Relaxed crystal structures

Na4BiH (P-6), relaxed in r2SCAN:
{"group": "P-6", "cell": {"a": 6.331, "c": 5.062}, "sites": [["H", "1a", 0, 0, 0], ["Na", "1b", 0, 0, 0.5], ["Na", "3j", 0.3623, 1.0342, 0], ["Bi", "1f", "2/3", "1/3", 0.5]]}

Na5PbH (C2/m), relaxed in r2SCAN:
{"group": "C2/m", "cell": {"a": 11.265, "b": 5.52, "c": 6.718, "beta": 120.74}, "sites": [["H", "2a", 0, 0, 0], ["Na", "2b", 0, 0.5, 0], ["Pb", "2d", 0, 0.5, 0.5], ["Na", "4i", 0.1784, 0, 0.3613], ["Na", "4i", 0.1305, 0, 0.8232]]}

Na5Bi2H (Amm2), relaxed in r2SCAN:
{"group": "Amm2", "cell": {"a": 7.915, "b": 7.809, "c": 7.154}, "sites": [["Bi", "2a", 0, 0, 0.0252], ["Na", "2a", 0, 0, 0.502], ["Bi", "2b", 0.5, 0, 0.5], ["H", "2b", 0.5, 0, 0.7554], ["Na", "8f", 0.2563, 0.2621, 0.272]]}

Na5Bi2H (C2/m), relaxed in r2SCAN:
{"group": "C2/m", "cell": {"a": 9.188, "b": 5.552, "c": 9.3, "beta": 116.79}, "sites": [["H", "2a", 0, 0, 0], ["Bi", "4i", 0.2076, 0, 0.2483], ["Na", "4i", 0.8072, 0, 0.1069], ["Na", "4i", 0.5885, 0, 0.3388], ["Na", "2c", 0, 0, 0.5]]}

Na5Bi2H (Immm), relaxed in r2SCAN:
{"group": "Immm", "cell": {"a": 5.513, "b": 6.576, "c": 12.181}, "sites": [["Na", "2a", 0, 0, 0], ["Na", "8l", 0, 0.2463, 0.355], ["Bi", "4j", 0.5, 0, 0.3745], ["H", "2b", 0, 0.5, 0.5]]}

Na5Pb2H (Immm), relaxed in r2SCAN:
{"group": "Immm", "cell": {"a": 5.52, "b": 6.755, "c": 11.792}, "sites": [["Na", "2a", 0, 0, 0], ["Na", "8l", 0, 0.252, 0.3569], ["Pb", "4j", 0.5, 0, 0.3769], ["H", "2b", 0, 0.5, 0.5]]}

Na5Bi2H (Cm), relaxed in r2SCAN:
{"group": "Cm", "cell": {"a": 9.747, "b": 5.332, "c": 9.529, "beta": 114.55}, "sites": [["H", "2a", 0.057, 0, 0.062], ["Bi", "2a", 0.2338, 0, 0.2416], ["Bi", "2a", 0.658, 0, 0.6746], ["Na", "2a", 0.806, 0, 0.0464], ["Na", "2a", 0.0603, 0, 0.827], ["Na", "2a", 0.583, 0, 0.3078], ["Na", "2a", 0.3219, 0, 0.6415], ["Na", "2a", -0.0457, 0, 0.4614]]}

Na5Bi2H (Amm2), relaxed in r2SCAN:
{"group": "Amm2", "cell": {"a": 9.657, "b": 5.524, "c": 9.158}, "sites": [["Bi", "2a", 0, 0, 0.333], ["Na", "2a", 0, 0, -0.0045], ["Bi", "2b", 0.5, 0, 0.7003], ["H", "2b", 0.5, 0, 0.4998], ["Na", "4c", 0.3349, 0, 0.3052], ["Na", "4c", 0.1658, 0, 0.6602]]}
